Relaxed crystal structures

VCrNi2 (I-4m2), relaxed in r2SCAN:
{"group": "I-4m2", "cell": {"a": 3.574, "c": 7.381}, "sites": [["V", "2a", 0, 0, 0], ["Ni", "2b", 0, 0, 0.5], ["Cr", "2c", 0, 0.5, 0.25], ["Ni", "2d", 0, 0.5, 0.75]]}

V3Ni6ZnGa2 (P-3m1), relaxed in r2SCAN:
{"group": "P-3m1", "cell": {"a": 4.056, "c": 9.942}, "sites": [["Zn", "1a", 0, 0, 0], ["Ga", "2d", "1/3", "2/3", 0.3327], ["V", "1b", 0, 0, 0.5], ["V", "2d", "1/3", "2/3", 0.8349], ["Ni", "2d", "1/3", "2/3", 0.0826], ["Ni", "2c", 0, 0, 0.2506], ["Ni", "2d", "1/3", "2/3", 0.5812]]}

Ti2CoNi3ZnGa (R3m), relaxed in r2SCAN:
{"group": "R3m", "cell": {"a": 4.118, "c": 20.203}, "sites": [["Zn", "3a", 0, 0, 0], ["Ni", "3a", 0, 0, 0.1253], ["Ti", "3a", 0, 0, 0.2511], ["Co", "3a", 0, 0, 0.3755], ["Ga", "3a", 0, 0, 0.5004], ["Ni", "3a", 0, 0, 0.6255], ["Ti", "3a", 0, 0, 0.7495], ["Ni", "3a", 0, 0, 0.8744]]}

Ti2FeNi3ZnSn (R3m), relaxed in r2SCAN:
{"group": "R3m", "cell": {"a": 4.217, "c": 20.713}, "sites": [["Zn", "3a", 0, 0, 0], ["Fe", "3a", 0, 0, 0.1225], ["Ti", "3a", 0, 0, 0.2538], ["Ni", "3a", 0, 0, 0.3723], ["Sn", "3a", 0, 0, 0.5004], ["Ni", "3a", 0, 0, 0.6279], ["Ti", "3a", 0, 0, 0.7466], ["Ni", "3a", 0, 0, 0.8781]]}

TiFe2Ni4Zn2Al3 (P-3m1), relaxed in r2SCAN:
{"group": "P-3m1", "cell": {"a": 4.07, "c": 10.115}, "sites": [["Ti", "1a", 0, 0, 0], ["Zn", "2d", "1/3", "2/3", 0.336], ["Al", "1b", 0, 0, 0.5], ["Al", "2d", "1/3", "2/3", 0.8279], ["Fe", "2d", "1/3", "2/3", 0.0842], ["Ni", "2c", 0, 0, 0.2552], ["Ni", "2d", "1/3", "2/3", 0.5801]]}

TiFe2Ni4Zn2Al3 (P-3m1), relaxed in PBEsol:
{"group": "P-3m1", "cell": {"a": 4.031, "c": 9.983}, "sites": [["Ti", "1a", 0, 0, 0], ["Zn", "2d", "1/3", "2/3", 0.3328], ["Al", "1b", 0, 0, 0.5], ["Al", "2d", "1/3", "2/3", 0.8332], ["Fe", "2d", "1/3", "2/3", 0.085], ["Ni", "2c", 0, 0, 0.2509], ["Ni", "2d", "1/3", "2/3", 0.5805]]}

TiVNi4Zn2Sb4 (P-42m), relaxed in r2SCAN:
{"group": "P-42m", "cell": {"a": 5.883, "c": 5.909}, "sites": [["V", "1a", 0, 0, 0], ["Ti", "1d", 0.5, 0.5, 0], ["Zn", "2f", 0.5, 0, 0.5], ["Sb", "1b", 0.5, 0.5, 0.5], ["Sb", "1c", 0, 0, 0.5], ["Sb", "2e", 0.5, 0, 0], ["Ni", "4n", 0.2524, 0.2524, 0.2431]]}

Mg5Co2Ni6Zn3 (R-3m), relaxed in r2SCAN:
{"group": "R-3m", "cell": {"a": 8.33, "c": 10.222}, "sites": [["Mg", "3a", 0, 0, 0], ["Mg", "3b", 0, 0, 0.5], ["Mg", "9d", 0.5, 0, 0.5], ["Zn", "9e", 0.5, 0, 0], ["Co", "6c", 0, 0, 0.2558], ["Ni", "18h", 0.1702, 0.8298, 0.0853]]}

Y7Co5Ni12 (P-3m1), relaxed in PBEsol:
{"group": "P-3m1", "cell": {"a": 4.923, "c": 16.247}, "sites": [["Y", "1a", 0, 0, 0], ["Y", "2c", 0, 0, 0.2063], ["Y", "2d", "1/3", "2/3", 0.7208], ["Y", "2d", "1/3", "2/3", 0.5312], ["Co", "2d", "1/3", "2/3", -0.0011], ["Co", "2d", "1/3", "2/3", 0.248], ["Co", "1b", 0, 0, 0.5], ["Ni", "6i", 0.4988, 0.5012, 0.12], ["Ni", "6i", 0.166, 0.834, 0.3728]]}

Y2MgCo5Ni4 (R3m), relaxed in PBEsol:
{"group": "R3m", "cell": {"a": 4.835, "c": 23.841}, "sites": [["Y", "3a", 0, 0, 0], ["Y", "3a", 0, 0, 0.1454], ["Mg", "3a", 0, 0, 0.8636], ["Ni", "3a", 0, 0, 0.5037], ["Co", "3a", 0, 0, 0.3356], ["Co", "3a", 0, 0, 0.6695], ["Ni", "9b", 0.5002, 0.4998, 0.0851], ["Co", "9b", 0.5005, 0.4995, 0.9212]]}

Y2MgCo5Ni4 (R3m), relaxed in r2SCAN:
{"group": "R3m", "cell": {"a": 4.898, "c": 24.016}, "sites": [["Y", "3a", 0, 0, 0], ["Y", "3a", 0, 0, 0.1435], ["Mg", "3a", 0, 0, 0.8603], ["Ni", "3a", 0, 0, 0.5016], ["Co", "3a", 0, 0, 0.333], ["Co", "3a", 0, 0, 0.6675], ["Ni", "9b", 0.4997, 0.5003, 0.083], ["Co", "9b", 0.5007, 0.4993, 0.9193]]}

Y2MgCo5Ni4 (R3m), relaxed in r2SCAN:
{"group": "R3m", "cell": {"a": 4.911, "c": 47.814}, "sites": [["Y", "3a", 0, 0, 0], ["Y", "3a", 0, 0, 0.0726], ["Y", "3a", 0, 0, 0.4892], ["Y", "3a", 0, 0, 0.9185], ["Mg", "3a", 0, 0, 0.4268], ["Mg", "3a", 0, 0, 0.8474], ["Co", "3a", 0, 0, 0.3332], ["Co", "3a", 0, 0, 0.6666], ["Co", "3a", 0, 0, 0.2518], ["Co", "3a", 0, 0, 0.5837], ["Co", "9b", 0.4983, 0.5017, 0.8769], ["Co", "9b", 0.5003, 0.4997, 0.9595], ["Ni", "3a", 0, 0, 0.7505], ["Ni", "3a", 0, 0, 0.1675], ["Ni", "9b", 0.5, 0.5, 0.0412], ["Ni", "9b", 0.4981, 0.5019, 0.4585]]}

Y2MgCo5Ni4 (Cm), relaxed in r2SCAN:
{"group": "Cm", "cell": {"a": 8.531, "b": 4.799, "c": 8.647, "beta": 109.93}, "sites": [["Y", "2a", 0, 0, 0], ["Y", "2a", 0.1401, 0, 0.432], ["Mg", "2a", 0.8625, 0, 0.5858], ["Ni", "2a", 0.4967, 0, 0.5027], ["Ni", "2a", 0.3303, 0, 1.0029], ["Ni", "2a", 0.6725, 0, 0.0048], ["Ni", "2a", 0.5822, 0, 0.2462], ["Co", "4b", 0.3296, 0.2477, 0.2488], ["Co", "2a", 0.418, 0, 0.7548], ["Co", "4b", 0.1692, 0.2503, 0.756]]}

Y2MgCo5Ni4 (Cm), relaxed in r2SCAN:
{"group": "Cm", "cell": {"a": 8.689, "b": 4.861, "c": 8.389, "beta": 109.61}, "sites": [["Y", "2a", 0, 0, 0], ["Y", "2a", 0.1537, 0, 0.4406], ["Mg", "2a", 0.8696, 0, 0.5891], ["Ni", "2a", 0.5161, 0, 0.5132], ["Co", "2a", 0.3325, 0, 1.0104], ["Co", "2a", 0.6755, 0, 0.0146], ["Co", "2a", 0.5845, 0, 0.2478], ["Ni", "4b", 0.3392, 0.252, 0.2607], ["Ni", "2a", 0.4235, 0, 0.7641], ["Co", "4b", 0.1728, 0.2517, 0.7679]]}
